Relaxed crystal structures

YFeScCrN4 (Cmmm), relaxed in r2SCAN:
{"group": "Cmmm", "cell": {"a": 6.512, "b": 16.759, "c": 3.157}, "sites": [["Y", "4i", 0, 0.3945, 0], ["Fe", "4h", 0.1966, 0, 0.5], ["Sc", "4f", 0.25, 0.25, 0.5], ["Cr", "4i", 0, 0.1265, 0], ["N", "2a", 0, 0, 0], ["N", "2c", 0.5, 0, 0.5], ["N", "4i", 0, 0.2511, 0], ["N", "8q", 0.217, 0.1203, 0.5]]}

YFeScCrN4 (Cmc21), relaxed in r2SCAN:
{"group": "Cmc2_1", "cell": {"a": 3.144, "b": 10.652, "c": 10.715}, "sites": [["Y", "4a", 0, 0.1234, 0.25], ["Fe", "4a", 0, 0.8554, 0.2775], ["Sc", "4a", 0, 0.3973, 0.0587], ["Cr", "4a", 0, 0.343, 0.483], ["N", "4a", 0, 0.4537, 0.278], ["N", "4a", 0, 0.755, 0.1323], ["N", "4a", 0, 0.7271, 0.4019], ["N", "4a", 0, 0.0364, 0.0361]]}

YFeScCrN4 (Imma), relaxed in r2SCAN:
{"group": "Imma", "cell": {"a": 6.266, "b": 6.319, "c": 8.86}, "sites": [["Y", "4a", 0, 0, 0], ["Cr", "4b", 0, 0, 0.5], ["Sc", "4c", 0.25, 0.25, 0.25], ["Fe", "4d", 0.25, 0.25, 0.75], ["N", "8h", 0, 0.9983, 0.2616], ["N", "8i", 0.2727, 0.25, 0.9986]]}

YFeScCrN4 (P21212), relaxed in r2SCAN:
{"group": "P2_12_12", "cell": {"a": 6.288, "b": 17.703, "c": 3.178}, "sites": [["Y", "4c", 0.2451, 0.1309, 0.0039], ["Fe", "4c", 0.0449, 0.2596, 0.4448], ["Sc", "2a", 0, 0, 0.5021], ["Sc", "2b", 0, 0.5, 0.4935], ["Cr", "4c", 0.2476, 0.8748, 0.9977], ["N", "4c", 0.0217, 0.3736, 0.4904], ["N", "4c", 0.022, 0.8724, 0.5037], ["N", "4c", 0.2365, 0.2594, 0.9568], ["N", "4c", 0.2497, 0.9971, 0.0056]]}

YFeScCrN4 (Cmmm), relaxed in r2SCAN:
{"group": "Cmmm", "cell": {"a": 13.076, "b": 8.385, "c": 3.146}, "sites": [["Y", "4i", 0, 0.2068, 0], ["Fe", "4h", 0.1547, 0, 0.5], ["Sc", "4h", 0.3776, 0, 0.5], ["Cr", "4e", 0.25, 0.25, 0], ["N", "2d", 0, 0, 0.5], ["N", "2b", 0.5, 0, 0], ["N", "4g", 0.2574, 0, 0], ["N", "8q", 0.1418, 0.239, 0.5]]}

YFeScCrN4 (C2/m), relaxed in r2SCAN:
{"group": "C2/m", "cell": {"a": 20.609, "b": 3.134, "c": 5.382, "beta": 91.95}, "sites": [["Y", "4i", 0.5545, 0, 0.7583], ["Fe", "4i", 0.0769, 0, 0.2523], ["Sc", "4i", 0.1901, 0, 0.5896], ["Cr", "4i", 0.6906, 0, 0.0736], ["N", "2a", 0, 0, 0], ["N", "2c", 0, 0, 0.5], ["N", "4i", 0.1357, 0, 0.9198], ["N", "4i", 0.6262, 0, 0.3862], ["N", "4i", 0.2496, 0, 0.2391]]}

YFeScCrN4 (C2/m), relaxed in r2SCAN:
{"group": "C2/m", "cell": {"a": 13.474, "b": 3.136, "c": 10.55, "beta": 127.98}, "sites": [["Y", "4i", 0.663, 0, 0.0551], ["Fe", "4i", 0.062, 0, 0.2237], ["Sc", "4i", 0.1812, 0, 0.5624], ["Cr", "4i", 0.5651, 0, 0.6849], ["N", "2a", 0, 0, 0], ["N", "2c", 0, 0, 0.5], ["N", "4i", 0.617, 0, 0.3652], ["N", "4i", 0.2632, 0, 0.27], ["N", "4i", 0.119, 0, 0.8478]]}

YFeScCrN4 (C2/m), relaxed in r2SCAN:
{"group": "C2/m", "cell": {"a": 12.959, "b": 3.154, "c": 10.727, "beta": 127.82}, "sites": [["Y", "4i", 0.6589, 0, 0.052], ["Fe", "4i", 0.0774, 0, 0.2293], ["Cr", "4i", 0.1924, 0, 0.5641], ["Sc", "4i", 0.5604, 0, 0.6772], ["N", "2a", 0, 0, 0], ["N", "2c", 0, 0, 0.5], ["N", "4i", 0.635, 0, 0.3927], ["N", "4i", 0.2493, 0, 0.2763], ["N", "4i", 0.1146, 0, 0.8533]]}

YFeN2 (C2/m), relaxed in r2SCAN:
{"group": "C2/m", "cell": {"a": 10.897, "b": 3.21, "c": 5.587, "beta": 96.24}, "sites": [["Y", "4i", 0.6177, 0, 0.2877], ["Fe", "4i", 0.1209, 0, 0.7766], ["N", "2a", 0, 0, 0], ["N", "2c", 0, 0, 0.5], ["N", "4i", 0.2845, 0, 0.266]]}

YFeScCrN4 (C2/m), relaxed in r2SCAN:
{"group": "C2/m", "cell": {"a": 62.577, "b": 3.138, "c": 5.369, "beta": 95.28}, "sites": [["Y", "4i", 0.5208, 0, 0.7645], ["Y", "4i", 0.0678, 0, 0.4338], ["Y", "4i", 0.107, 0, 0.9787], ["Fe", "4i", 0.0214, 0, 0.2728], ["Fe", "4i", 0.5667, 0, 0.9232], ["Fe", "4i", 0.6129, 0, 0.4786], ["Sc", "4i", 0.6509, 0, 0.8336], ["Sc", "4i", 0.1905, 0, 0.6934], ["Sc", "4i", 0.7302, 0, 0.5653], ["Cr", "4i", 0.1512, 0, 0.3224], ["Cr", "4i", 0.6907, 0, 0.1948], ["Cr", "4i", 0.2303, 0, 0.0644], ["N", "2a", 0, 0, 0], ["N", "2c", 0, 0, 0.5], ["N", "4i", 0.538, 0, 0.348], ["N", "4i", 0.0504, 0, 0.8493], ["N", "4i", 0.5873, 0, 0.2078], ["N", "4i", 0.589, 0, 0.6967], ["N", "4i", 0.6328, 0, 0.1536], ["N", "4i", 0.1301, 0, 0.621], ["N", "4i", 0.6706, 0, 0.4982], ["N", "4i", 0.1711, 0, 0.0231], ["N", "4i", 0.2101, 0, 0.3653], ["N", "4i", 0.7108, 0, 0.8936], ["N", "4i", 0.2503, 0, 0.7632]]}

YFeScCrN4 (P21/m), relaxed in r2SCAN:
{"group": "P2_1/m", "cell": {"a": 5.4, "b": 3.104, "c": 10.788, "beta": 101.61}, "sites": [["Y", "2e", 0.2393, 0.25, 0.6374], ["Fe", "2e", 0.2461, 0.25, 0.3629], ["Sc", "2e", 0.8564, 0.25, 0.8686], ["Cr", "2e", 0.6312, 0.25, 0.1043], ["N", "2e", 0.7752, 0.25, 0.539], ["N", "2e", 0.9464, 0.25, 0.2317], ["N", "2e", 0.2549, 0.25, 0.9963], ["N", "2e", 0.463, 0.25, 0.246]]}

YFeScCrN4 (P21/m), relaxed in r2SCAN:
{"group": "P2_1/m", "cell": {"a": 41.609, "b": 3.138, "c": 5.367, "beta": 88.46}, "sites": [["Y", "2e", 0.0346, 0.75, 0.2969], ["Y", "2e", 0.0975, 0.75, 0.7685], ["Y", "2e", 0.1677, 0.25, 0.3699], ["Y", "2e", 0.2265, 0.25, 0.8605], ["Fe", "2e", 0.0344, 0.25, 0.7906], ["Fe", "2e", 0.0981, 0.25, 0.2766], ["Fe", "2e", 0.1663, 0.75, 0.8608], ["Fe", "2e", 0.2354, 0.75, 0.3521], ["Sc", "2e", 0.2923, 0.75, 0.6543], ["Sc", "2e", 0.3516, 0.25, 0.46], ["Sc", "2e", 0.4111, 0.75, 0.2774], ["Sc", "2e", 0.4703, 0.25, 0.0921], ["Cr", "2e", 0.2928, 0.25, 0.1425], ["Cr", "2e", 0.3519, 0.75, 0.9611], ["Cr", "2e", 0.4111, 0.25, 0.7766], ["Cr", "2e", 0.4704, 0.75, 0.5923], ["N", "2e", 0.0092, 0.75, 0.7426], ["N", "2e", 0.0663, 0.25, 0.0329], ["N", "2e", 0.0661, 0.25, 0.533], ["N", "2e", 0.123, 0.75, 0.3274], ["N", "2e", 0.1418, 0.25, 0.8107], ["N", "2e", 0.1971, 0.75, 0.117], ["N", "2e", 0.1996, 0.75, 0.6032], ["N", "2e", 0.2652, 0.75, -0.0004], ["N", "2e", 0.2611, 0.25, 0.4707], ["N", "2e", 0.3219, 0.75, 0.2917], ["N", "2e", 0.3226, 0.25, 0.8161], ["N", "2e", 0.3809, 0.25, 0.1051], ["N", "2e", 0.3819, 0.75, 0.6324], ["N", "2e", 0.4412, 0.25, 0.4476], ["N", "2e", 0.4403, 0.75, 0.9215], ["N", "2e", 0.5005, 0.75, 0.2633]]}

YFeScCrN4 (Cm), relaxed in r2SCAN:
{"group": "Cm", "cell": {"a": 20.438, "b": 3.142, "c": 5.43, "beta": 92.27}, "sites": [["Y", "2a", 0.5545, 0, 0.758], ["Y", "2a", 0.4422, 0, 0.2391], ["Fe", "2a", 0.0737, 0, 0.2592], ["Fe", "2a", 0.9237, 0, 0.7376], ["Sc", "2a", 0.1937, 0, 0.5825], ["Sc", "2a", 0.6938, 0, 0.0726], ["Cr", "2a", 0.8123, 0, 0.4231], ["Cr", "2a", 0.3117, 0, 0.9291], ["N", "2a", -0.0011, 0, -0.0011], ["N", "2a", -0.0021, 0, 0.4993], ["N", "2a", 0.1359, 0, 0.9027], ["N", "2a", 0.8624, 0, 0.0945], ["N", "2a", 0.6239, 0, 0.3875], ["N", "2a", 0.3721, 0, 0.6126], ["N", "2a", 0.2568, 0, 0.2568], ["N", "2a", 0.7556, 0, 0.7439]]}
